Relaxed structures from a DFT study of gaseous HfF3(NH3); name: amminetrifluorohafnium

They can include metastable forms and fragments. An ion may have rearranged or come apart. Learned potentials proposed many of the starting structures.

The neutral form of HfF3(NH3) (3 F, 3 H, 1 Hf and 1 N atoms, doublet), relaxed in ωB97X-D3(BJ):
8
pbc="F F F"
Hf -0.752 0.446 -0.835
F -0.771 -1.458 -1.211
F -2.262 1.231 -1.729
F 0.664 1.772 -0.797
N 0.612 -0.396 0.951
H 1.454 -0.803 0.548
H 0.151 -1.127 1.484
H 0.905 0.336 1.59

The cation of HfF3(NH3) (3 F, 3 H, 1 Hf and 1 N atoms, charge +1, singlet), relaxed in ωB97X-D3(BJ):
8
pbc="F F F"
Hf -0.495 0.337 -0.959
F -0.942 -1.286 -1.782
F -1.944 1.345 -0.329
F 0.861 1.321 -1.799
N 0.501 -0.341 0.966
H 1.467 -0.016 1.047
H 0.536 -1.36 1.056
H 0.016 0 1.8

The anion of HfF3(NH3) (3 F, 3 H, 1 Hf and 1 N atoms, charge -1, singlet), relaxed in ωB97X-D3(BJ):
8
pbc="F F F"
Hf -0.337 -0.371 1.07
F 1.637 -0.207 1.24
F -0.888 -0.996 2.839
F -2.053 -0.247 0.075
N 0.346 0.348 -1.102
H 0.312 1.364 -0.993
H -0.309 0.055 -1.818
H 1.293 0.054 -1.312
